Relaxed structures from a DFT study of Te on N's site at the I2 stacking fault on (0001) in GaN (P63mc)

They can include metastable forms and reference structures, such as a clean host or a free molecule. Learned potentials proposed many of the starting structures, and made any amorphous part.

A guest at one site (Ga120N119Te, charge +1), relaxed in r2SCAN:
240
Lattice="9.551 -5.5143 0 0 11.0286 0 -1.5918 -0.9191 25.9299" pbc="T T T"
Ga 4.775 -2.757 0.026
Ga 7.959 -2.757 0.024
Ga 0 0 0.026
Ga 3.183 0.001 0.017
Ga 6.368 0.001 0.017
Ga 1.593 2.755 0.017
Ga 4.776 2.757 0.014
Ga 7.958 2.755 0.017
Ga 0 5.514 0.026
Ga 3.186 5.514 0.017
Ga 6.366 5.514 0.017
Ga 1.592 8.271 0.024
N 4.775 -2.757 1.966
N 7.959 -2.757 1.964
N 0 0 1.966
N 3.183 0.001 1.96
N 6.368 0.001 1.96
N 1.592 2.756 1.96
N 4.776 2.757 1.958
N 7.959 2.756 1.959
N 0 5.514 1.966
N 3.185 5.514 1.96
N 6.366 5.514 1.959
N 1.592 8.272 1.964
Ga 6.368 -3.677 2.6
Ga 1.593 -0.919 2.601
Ga 4.776 -0.918 2.599
Ga 7.959 -0.919 2.601
Ga 0.001 1.838 2.601
Ga 3.184 1.838 2.598
Ga 6.367 1.838 2.598
Ga 1.593 4.595 2.599
Ga 4.776 4.595 2.598
Ga 7.958 4.594 2.599
Ga -0.001 7.353 2.6
Ga 3.184 7.352 2.601
N 6.368 -3.677 4.543
N 1.592 -0.919 4.546
N 4.776 -0.919 4.544
N 7.96 -0.919 4.546
N 0 1.838 4.546
N 3.184 1.838 4.544
N 6.368 1.838 4.544
N 1.593 4.596 4.544
N 4.775 4.595 4.544
N 7.958 4.594 4.544
N 0 7.353 4.543
N 3.184 7.353 4.546
Ga 4.777 -2.758 5.178
Ga 7.958 -2.758 5.178
Ga -0.001 -0.001 5.178
Ga 3.184 0 5.177
Ga 6.368 0 5.179
Ga 1.592 2.757 5.177
Ga 4.776 2.757 5.177
Ga 7.96 2.756 5.178
Ga 0 5.515 5.178
Ga 3.184 5.515 5.179
Ga 6.367 5.515 5.178
Ga 1.591 8.271 5.178
N 4.778 -2.758 7.125
N 7.957 -2.759 7.126
N -0.004 -0.002 7.127
N 3.184 -0.002 7.126
N 6.371 -0.002 7.127
N 1.591 2.758 7.126
N 4.777 2.758 7.125
N 7.961 2.755 7.125
N 0.001 5.517 7.125
N 3.184 5.518 7.127
N 6.366 5.517 7.125
N 1.589 8.271 7.126
Ga 6.367 -3.676 7.765
Ga 1.59 -0.921 7.753
Ga 4.778 -0.921 7.754
Ga 7.965 -0.923 7.755
Ga -0.002 1.837 7.753
Ga 3.184 1.838 7.751
Ga 6.37 1.837 7.754
Ga 1.592 4.598 7.754
Ga 4.776 4.598 7.754
Ga 7.953 4.592 7.755
Ga 0 7.352 7.765
Ga 3.184 7.359 7.755
N 6.367 -3.676 9.721
N 1.587 -0.919 9.704
N 4.781 -0.919 9.705
N 7.975 -0.928 9.705
N -0.003 1.834 9.704
N 3.184 1.838 9.702
N 6.37 1.834 9.705
N 1.594 4.6 9.704
N 4.773 4.6 9.705
N 7.944 4.586 9.705
N 0 7.352 9.721
N 3.184 7.37 9.705
Ga 4.777 -2.751 10.347
Ga 7.964 -2.761 10.346
Ga -0.017 -0.01 10.313
Ga 3.184 -0.004 10.317
Ga 6.385 -0.01 10.313
Ga 1.588 2.759 10.317
Ga 4.779 2.759 10.317
Ga 7.955 2.753 10.347
Ga 0.006 5.512 10.347
Ga 3.184 5.534 10.313
Ga 6.362 5.512 10.347
Ga 1.591 8.277 10.346
N 7.969 -2.765 12.308
N 4.778 -2.745 12.308
N -0.038 -0.022 12.262
N 3.184 -0.001 12.275
N 6.405 -0.022 12.262
N 7.949 2.749 12.308
N 1.591 2.758 12.275
N 4.777 2.758 12.275
N 0.012 5.51 12.308
N 6.356 5.51 12.309
N 3.184 5.558 12.262
N 1.59 8.284 12.308
Ga 1.546 0.893 12.835
Ga 4.821 0.893 12.835
Ga 3.184 3.729 12.835
Ga 7.949 -4.604 12.935
Ga 3.184 -1.829 12.942
Ga 6.38 -1.842 12.935
Ga 7.969 0.91 12.935
Ga 0.008 3.672 12.942
Ga 6.36 3.672 12.942
Ga 1.595 6.447 12.935
Ga 4.773 6.447 12.935
Ga -0.013 9.186 12.935
N 1.536 0.887 14.785
N 4.831 0.887 14.785
N 3.184 3.74 14.785
N 7.952 -4.608 14.897
N 3.184 -1.82 14.914
N 6.382 -1.838 14.897
N 7.967 0.907 14.897
N 0.016 3.667 14.914
N 6.352 3.667 14.914
N 1.599 6.446 14.897
N 4.769 6.446 14.897
N -0.014 9.19 14.897
Ga 3.184 1.838 15.03
Ga 6.367 -3.676 15.527
Ga 1.575 -0.921 15.532
Ga 4.792 -0.921 15.532
Ga 7.972 -0.927 15.548
Ga -0.01 1.824 15.532
Ga 6.377 1.824 15.532
Ga 1.599 4.61 15.532
Ga 4.769 4.61 15.532
Ga 7.946 4.588 15.548
Ga 0 7.352 15.527
Ga 3.184 7.367 15.548
N 6.367 -3.676 17.481
N 1.529 -1 17.506
N 4.839 -1 17.506
N 7.982 -0.932 17.51
N -0.102 1.824 17.506
Te 3.184 1.838 17.461
N 6.469 1.824 17.506
N 7.936 4.582 17.51
N 1.553 4.69 17.506
N 4.814 4.69 17.506
N 0 7.352 17.481
N 3.184 7.379 17.51
Ga 7.881 -4.619 18.158
Ga 6.427 -1.894 18.158
Ga 3.184 -1.82 18.165
Ga 8.037 0.895 18.158
Ga 0.016 3.667 18.165
Ga 6.352 3.667 18.165
Ga 1.574 6.513 18.158
Ga 4.794 6.513 18.158
Ga -0.06 9.135 18.158
Ga 1.219 0.704 18.32
Ga 5.148 0.704 18.32
Ga 3.184 4.106 18.32
N 7.948 -4.6 20.113
N 3.184 -1.83 20.118
N 6.377 -1.846 20.113
N 7.971 0.914 20.113
N 0.007 3.672 20.118
N 6.36 3.672 20.118
N 1.59 6.446 20.113
N 4.777 6.446 20.113
N -0.01 9.183 20.113
N 1.538 0.888 20.2
N 4.83 0.888 20.2
N 3.184 3.739 20.2
Ga 3.184 1.838 20.742
Ga 6.367 -3.676 20.778
Ga 1.584 -0.957 20.81
Ga 4.783 -0.957 20.81
Ga 7.962 -0.921 20.768
Ga -0.037 1.851 20.81
Ga 6.404 1.851 20.81
Ga 1.563 4.621 20.81
Ga 4.805 4.621 20.81
Ga 7.957 4.594 20.768
Ga 0 7.352 20.778
Ga 3.184 7.355 20.768
N 6.367 -3.676 22.718
N 1.592 -0.932 22.738
N 4.776 -0.932 22.738
N 7.958 -0.918 22.712
N -0.011 1.844 22.738
N 3.184 1.838 22.69
N 6.379 1.844 22.738
N 1.581 4.602 22.738
N 4.786 4.602 22.738
N 7.961 4.596 22.712
N 0 7.352 22.718
N 3.184 7.351 22.712
Ga 7.953 -4.599 23.373
Ga 3.184 -1.847 23.379
Ga 6.374 -1.841 23.372
Ga 1.592 0.919 23.355
Ga 4.775 0.919 23.355
Ga 7.965 0.915 23.372
Ga -0.008 3.681 23.379
Ga 3.184 3.676 23.355
Ga 6.375 3.681 23.379
Ga 1.592 6.44 23.372
Ga 4.775 6.44 23.372
Ga -0.006 9.187 23.373
N 7.957 -4.598 25.311
N 3.184 -1.84 25.315
N 6.37 -1.839 25.31
N 1.593 0.92 25.298
N 4.774 0.92 25.298
N 7.962 0.917 25.31
N -0.002 3.677 25.315
N 3.184 3.675 25.298
N 6.369 3.677 25.314
N 1.593 6.436 25.31
N 4.775 6.436 25.31
N -0.003 9.19 25.311

A guest at one site (Ga120N119Te, charge +1), relaxed in r2SCAN:
240
Lattice="9.551 -5.5143 0 0 11.0286 0 -1.5918 -0.9191 25.9299" pbc="T T T"
N 4.798 -2.769 1.948
N 7.92 -2.663 1.946
Te 0 0.001 1.863
N 3.285 -0.013 1.946
N 6.368 0.001 1.924
N 4.754 2.745 1.948
N 7.898 2.676 1.946
N 1.632 2.852 1.946
N 0 5.54 1.948
N 3.184 5.515 1.924
N 6.267 5.502 1.946
N 1.654 8.191 1.946
Ga 6.382 -3.684 2.605
Ga 4.852 -0.942 2.598
Ga 7.942 -0.841 2.599
Ga 3.17 1.83 2.605
Ga 6.309 1.785 2.599
Ga 4.7 4.572 2.599
Ga 1.61 4.674 2.598
Ga 3.243 7.299 2.599
Ga 0.001 7.37 2.605
Ga 1.955 -1.128 2.755
Ga 0.001 2.257 2.755
Ga 7.597 4.387 2.755
N 6.375 -3.68 4.558
N 1.645 -0.949 4.636
N 4.787 -0.924 4.553
N 7.958 -0.906 4.553
N 3.177 1.835 4.558
N 6.358 1.831 4.553
N 0.001 1.899 4.636
N 1.594 4.608 4.553
N 4.765 4.591 4.553
N 7.907 4.565 4.636
N 3.194 7.346 4.553
N 0.001 7.361 4.558
Ga 4.779 -2.758 5.208
Ga 7.931 -2.732 5.248
Ga 0 0 5.178
Ga 3.22 0.013 5.248
Ga 6.368 0 5.217
Ga 7.952 2.72 5.248
Ga 1.621 2.783 5.248
Ga 4.773 2.756 5.208
Ga 0.001 5.518 5.208
Ga 3.184 5.515 5.217
Ga 6.332 5.527 5.248
Ga 1.6 8.235 5.248
N 0 0 7.129
N 4.775 -2.756 7.153
N 7.949 -2.75 7.177
N 3.195 0.006 7.177
N 6.368 0 7.158
N 7.959 2.745 7.177
N 1.603 2.764 7.177
N 4.777 2.758 7.153
N 0 5.513 7.153
N 3.184 5.515 7.158
N 6.357 5.521 7.177
N 1.592 8.26 7.177
Ga 6.36 -3.671 7.819
Ga 1.592 -0.918 7.794
Ga 4.782 -0.922 7.812
Ga 7.96 -0.912 7.812
Ga 0.001 1.838 7.794
Ga 3.192 1.843 7.818
Ga 6.362 1.836 7.812
Ga 1.592 4.603 7.812
Ga 4.77 4.592 7.812
Ga 7.96 4.596 7.794
Ga 0 7.344 7.819
Ga 3.19 7.35 7.812
N 1.591 -0.918 9.738
N 0.001 1.837 9.738
N 7.961 4.596 9.738
N 6.366 -3.675 9.755
N 4.778 -0.921 9.751
N 7.961 -0.916 9.751
N 3.186 1.84 9.755
N 6.365 1.838 9.751
N 1.591 4.599 9.751
N 4.774 4.594 9.751
N 0 7.351 9.755
N 3.187 7.352 9.751
Ga 4.776 -2.757 10.394
Ga 7.962 -2.757 10.385
Ga 0 0 10.382
Ga 3.183 -0.001 10.385
Ga 6.368 0 10.392
Ga 1.591 2.758 10.385
Ga 4.776 2.758 10.395
Ga 7.959 2.759 10.386
Ga 0 5.515 10.394
Ga 3.184 5.515 10.392
Ga 6.369 5.513 10.386
Ga 1.593 8.274 10.385
N 4.776 -2.757 12.337
N 7.961 -2.758 12.331
N 0 0 12.328
N 3.184 0 12.331
N 6.368 0 12.335
N 1.591 2.757 12.331
N 4.776 2.758 12.337
N 7.959 2.759 12.331
N 0 5.515 12.337
N 3.184 5.515 12.335
N 6.369 5.513 12.332
N 1.592 8.273 12.331
Ga 7.96 -4.596 12.97
Ga 3.183 -1.837 12.971
Ga 6.369 -1.839 12.971
Ga 1.592 0.919 12.969
Ga 4.775 0.919 12.971
Ga 7.959 0.921 12.972
Ga 0.001 3.676 12.971
Ga 3.183 3.677 12.971
Ga 6.368 3.677 12.973
Ga 1.592 6.435 12.971
Ga 4.777 6.433 12.972
Ga 0 9.192 12.97
N 7.96 -4.596 14.918
N 3.183 -1.837 14.918
N 6.368 -1.839 14.918
N 1.591 0.919 14.917
N 4.776 0.919 14.918
N 7.959 0.921 14.92
N 0.001 3.676 14.918
N 3.184 3.677 14.918
N 6.368 3.677 14.921
N 1.592 6.435 14.918
N 4.777 6.433 14.92
N 0 9.192 14.918
Ga 6.369 -3.676 15.556
Ga 1.592 -0.919 15.555
Ga 4.776 -0.919 15.553
Ga 7.96 -0.919 15.552
Ga 0 1.838 15.555
Ga 3.184 1.838 15.551
Ga 6.367 1.839 15.556
Ga 1.592 4.596 15.553
Ga 4.776 4.594 15.556
Ga 7.96 4.596 15.558
Ga 0.001 7.354 15.556
Ga 3.184 7.353 15.552
N 6.369 -3.675 17.506
N 1.592 -0.92 17.505
N 4.776 -0.919 17.5
N 7.96 -0.919 17.498
N -0.001 1.839 17.505
N 3.184 1.839 17.498
N 6.366 1.839 17.506
N 1.592 4.596 17.5
N 4.776 4.594 17.506
N 7.96 4.596 17.509
N 0.002 7.354 17.506
N 3.184 7.353 17.498
Ga 7.96 -4.594 18.138
Ga 3.187 -1.84 18.131
Ga 6.368 -1.834 18.131
Ga 1.595 0.921 18.127
Ga 4.772 0.918 18.131
Ga 7.96 0.917 18.127
Ga 0 3.68 18.131
Ga 3.181 3.674 18.131
Ga 6.367 3.676 18.138
Ga 1.596 6.432 18.131
Ga 4.773 6.435 18.127
Ga 0.001 9.191 18.138
N 7.96 -4.592 20.097
N 3.19 -1.842 20.082
N 6.368 -1.83 20.082
N 1.598 0.923 20.076
N 4.769 0.916 20.082
N 7.96 0.913 20.076
N 0 3.684 20.082
N 3.178 3.673 20.082
N 6.366 3.675 20.097
N 1.599 6.43 20.082
N 4.77 6.437 20.076
N 0.003 9.19 20.097
Ga 6.354 -3.667 20.699
Ga 1.607 -0.912 20.699
Ga 4.776 -0.919 20.72
Ga 7.96 -0.919 20.721
Ga 0.014 1.848 20.699
Ga 3.185 1.839 20.721
Ga 6.367 1.822 20.699
Ga 1.592 4.596 20.72
Ga 4.761 4.603 20.699
Ga 7.96 4.596 20.717
Ga 0.002 7.336 20.699
Ga 3.184 7.353 20.721
N 6.343 -3.657 22.648
N 1.622 -0.906 22.648
N 6.364 1.807 22.648
N 0.026 1.858 22.648
N 4.747 4.608 22.648
N 0.005 7.321 22.648
N 4.776 -0.919 22.677
N 7.96 -0.918 22.679
N 3.183 1.838 22.679
N 1.592 4.596 22.677
N 7.96 4.596 22.705
N 3.185 7.352 22.679
Ga 7.96 -4.524 23.213
Ga 6.307 3.641 23.213
Ga 0.062 9.156 23.213
Ga 3.194 -1.841 23.311
Ga 6.366 -1.827 23.311
Ga 1.593 0.92 23.312
Ga 4.768 0.913 23.311
Ga 7.96 0.919 23.312
Ga 0.002 3.687 23.311
Ga 3.174 3.673 23.311
Ga 1.6 6.427 23.311
Ga 4.776 6.434 23.312
N 7.96 -4.521 25.158
N 6.304 3.64 25.158
N 0.064 9.154 25.158
N 3.192 -1.846 25.269
N 6.371 -1.826 25.269
N 1.579 0.912 25.281
N 4.764 0.917 25.269
N 7.96 0.936 25.281
N -0.003 3.688 25.269
N 3.176 3.668 25.269
Ga 7.96 4.596 25.339
N 1.604 6.431 25.269
N 4.79 6.426 25.281
Ga 3.194 -3.682 25.915
Ga 6.374 -3.661 25.903
Ga 1.602 -0.931 25.903
Ga 4.776 -0.919 25.9
Ga 3.174 1.833 25.915
Ga 6.352 1.837 25.903
Ga -0.006 1.853 25.903
Ga -1.591 4.607 25.915
Ga 1.592 4.596 25.9
Ga 4.767 4.583 25.903
Ga 0.016 7.351 25.903

A guest at one site (Ga120N119Te, charge +1), relaxed in r2SCAN:
240
Lattice="9.551 -5.5143 0 0 11.0286 0 -1.5918 -0.9191 25.9299" pbc="T T T"
Ga 7.883 -2.733 0.006
Ga 0.014 0.008 0.012
Ga 6.353 0.008 0.013
Ga 9.492 0.054 0.006
Ga 8.035 2.781 0.006
Ga 3.183 5.498 0.013
Ga 6.426 5.568 0.006
Ga 1.574 8.193 0.006
Ga 4.793 8.193 0.006
Ga 3.183 -0.418 0.163
Ga 1.229 2.966 0.163
Ga 5.138 2.966 0.163
N 4.777 -2.769 1.961
N 7.948 -2.752 1.961
N 3.183 -0.061 2.044
N 0.007 0.004 1.966
N 6.36 0.004 1.966
N 1.539 2.788 2.044
N 4.828 2.788 2.044
N 7.97 2.762 1.961
N -0.01 5.522 1.961
N 3.184 5.506 1.966
N 6.377 5.522 1.961
N 1.59 8.259 1.961
Ga 6.367 -3.676 2.625
Ga 7.956 -0.918 2.616
Ga 3.184 1.838 2.586
Ga 7.962 4.597 2.616
Ga 3.184 7.349 2.616
Ga 0 7.352 2.625
Ga 1.563 -0.944 2.656
Ga 4.804 -0.944 2.656
Ga -0.036 1.826 2.656
Ga 6.403 1.826 2.656
Ga 1.584 4.632 2.656
Ga 4.783 4.633 2.656
N 3.184 1.838 4.536
N 6.367 -3.676 4.565
N 1.581 -0.925 4.585
N 4.786 -0.925 4.585
N 7.961 -0.92 4.561
N -0.011 1.832 4.585
N 6.378 1.832 4.585
N 1.591 4.608 4.585
N 4.776 4.608 4.585
N 7.958 4.595 4.56
N 0 7.352 4.565
N 3.184 7.354 4.561
Ga 4.775 -2.764 5.219
Ga 7.953 -2.753 5.22
Ga -0.008 -0.004 5.226
Ga 3.183 0.001 5.202
Ga 6.375 -0.004 5.226
Ga 1.592 2.757 5.202
Ga 4.775 2.757 5.202
Ga 7.965 2.761 5.219
Ga -0.006 5.517 5.219
Ga 3.183 5.523 5.226
Ga 6.373 5.517 5.219
Ga 1.592 8.265 5.22
N 3.183 0.001 7.145
N 1.593 2.756 7.145
N 4.774 2.756 7.145
N 4.775 -2.76 7.158
N 7.957 -2.755 7.158
N -0.002 -0.001 7.162
N 6.369 -0.001 7.162
N 7.961 2.759 7.158
N -0.003 5.515 7.158
N 3.183 5.516 7.162
N 6.37 5.515 7.158
N 1.592 8.269 7.158
Ga 6.367 -3.676 7.801
Ga 1.594 -0.919 7.795
Ga 4.773 -0.919 7.794
Ga 7.959 -0.919 7.803
Ga 0.001 1.84 7.795
Ga 3.183 1.838 7.792
Ga 6.366 1.84 7.794
Ga 1.591 4.593 7.794
Ga 4.776 4.594 7.794
Ga 7.959 4.596 7.804
Ga 0 7.352 7.801
Ga 3.183 7.352 7.803
N 6.367 -3.676 9.742
N 1.593 -0.919 9.739
N 4.774 -0.918 9.738
N 7.959 -0.919 9.744
N 0.001 1.839 9.739
N 3.183 1.838 9.736
N 6.367 1.839 9.738
N 1.591 4.594 9.738
N 4.776 4.595 9.738
N 7.96 4.596 9.744
N 0 7.352 9.742
N 3.183 7.352 9.744
Ga 4.775 -2.756 10.376
Ga 7.96 -2.758 10.376
Ga 0.001 0.001 10.376
Ga 3.183 0.001 10.376
Ga 6.366 0.001 10.374
Ga 1.592 2.757 10.376
Ga 4.775 2.757 10.374
Ga 7.959 2.757 10.376
Ga 0.001 5.513 10.376
Ga 3.184 5.513 10.374
Ga 6.367 5.514 10.376
Ga 1.592 8.273 10.376
N 4.774 -2.756 12.324
N 7.96 -2.758 12.324
N 0.001 0.001 12.326
N 3.183 0.001 12.325
N 6.366 0.001 12.322
N 1.592 2.756 12.325
N 4.775 2.757 12.321
N 7.96 2.757 12.324
N 0 5.513 12.324
N 3.184 5.513 12.322
N 6.367 5.515 12.324
N 1.592 8.272 12.324
Ga 7.959 -4.595 12.959
Ga 3.183 -1.838 12.959
Ga 6.367 -1.838 12.955
Ga 1.592 0.919 12.962
Ga 4.775 0.92 12.959
Ga 7.959 0.919 12.956
Ga 0 3.675 12.959
Ga 3.184 3.676 12.959
Ga 6.367 3.676 12.955
Ga 1.592 6.434 12.955
Ga 4.775 6.434 12.956
Ga 0 9.19 12.959
N 7.959 -4.594 14.911
N 3.182 -1.839 14.911
N 6.368 -1.838 14.903
N 1.592 0.919 14.915
N 4.775 0.921 14.911
N 7.959 0.919 14.905
N -0.001 3.675 14.911
N 3.185 3.676 14.911
N 6.367 3.676 14.903
N 1.592 6.434 14.903
N 4.775 6.433 14.905
N 0.001 9.19 14.911
Ga 6.364 -3.674 15.54
Ga 1.591 -0.919 15.547
Ga 4.778 -0.92 15.536
Ga 7.956 -0.918 15.54
Ga -0.001 1.838 15.547
Ga 3.184 1.838 15.546
Ga 6.37 1.84 15.54
Ga 1.592 4.598 15.536
Ga 4.779 4.597 15.54
Ga 7.956 4.594 15.536
Ga 0 7.348 15.54
Ga 3.183 7.349 15.54
N 6.361 -3.672 17.49
N 1.592 -0.921 17.505
N 4.781 -0.922 17.484
N 7.952 -0.916 17.49
N -0.002 1.839 17.505
N 3.186 1.839 17.505
N 6.374 1.842 17.49
N 1.592 4.602 17.484
N 4.782 4.599 17.49
N 7.953 4.592 17.484
N 0 7.345 17.49
N 3.183 7.345 17.49
Ga 7.944 -4.602 18.107
Ga 3.197 -1.847 18.107
Ga 6.368 -1.838 18.129
Ga 1.592 0.919 18.125
Ga 4.79 0.912 18.107
Ga 7.959 0.919 18.128
Ga -0.001 3.693 18.107
Ga 3.185 3.693 18.107
Ga 6.367 3.676 18.129
Ga 1.592 6.434 18.129
Ga 4.775 6.433 18.128
Ga -0.014 9.181 18.107
N 7.93 -4.607 20.056
N 3.209 -1.857 20.056
N 6.366 -1.838 20.087
N 1.592 0.919 20.113
N 4.805 0.907 20.056
N 7.959 0.919 20.084
N -0.004 3.708 20.056
N 3.188 3.708 20.056
N 6.368 3.677 20.087
N 1.592 6.432 20.087
N 4.775 6.433 20.084
N -0.025 9.171 20.056
Ga 1.592 -0.99 20.621
Ga -0.062 1.873 20.621
Ga 3.245 1.873 20.621
Ga 6.358 -3.673 20.719
Ga 4.776 -0.919 20.72
Ga 7.951 -0.913 20.719
Ga 6.377 1.842 20.719
Ga 1.592 4.596 20.72
Ga 4.783 4.602 20.719
Ga 7.959 4.595 20.72
Ga -0.002 7.342 20.719
Ga 3.185 7.342 20.719
N 1.592 -0.993 22.566
N -0.064 1.875 22.566
N 3.247 1.875 22.566
N 6.359 -3.667 22.677
N 4.762 -0.911 22.688
N 7.947 -0.916 22.677
Ga 1.592 0.919 22.747
N 6.375 1.847 22.677
N 1.592 4.579 22.688
N 4.787 4.598 22.677
N 7.973 4.603 22.688
N 0.003 7.341 22.677
N 3.18 7.341 22.677
Ga 7.95 -4.583 23.311
Ga 3.177 -1.853 23.311
Ga 6.357 -1.832 23.323
Ga 4.785 0.932 23.311
Ga 7.959 0.919 23.308
Ga -0.016 3.678 23.311
Ga 3.199 3.678 23.311
Ga 6.377 3.682 23.323
Ga 1.592 6.422 23.323
Ga 4.775 6.433 23.308
Ga 0.006 9.176 23.311
Te 1.592 0.919 25.201
N 7.858 -4.582 25.284
N 3.223 -1.932 25.284
N 6.345 -1.825 25.286
N 4.877 0.932 25.284
N 7.959 0.919 25.261
N 6.389 3.689 25.286
N -0.062 3.757 25.284
N 3.245 3.757 25.284
N 1.592 6.408 25.286
N 4.775 6.433 25.261
N -0.039 9.096 25.284
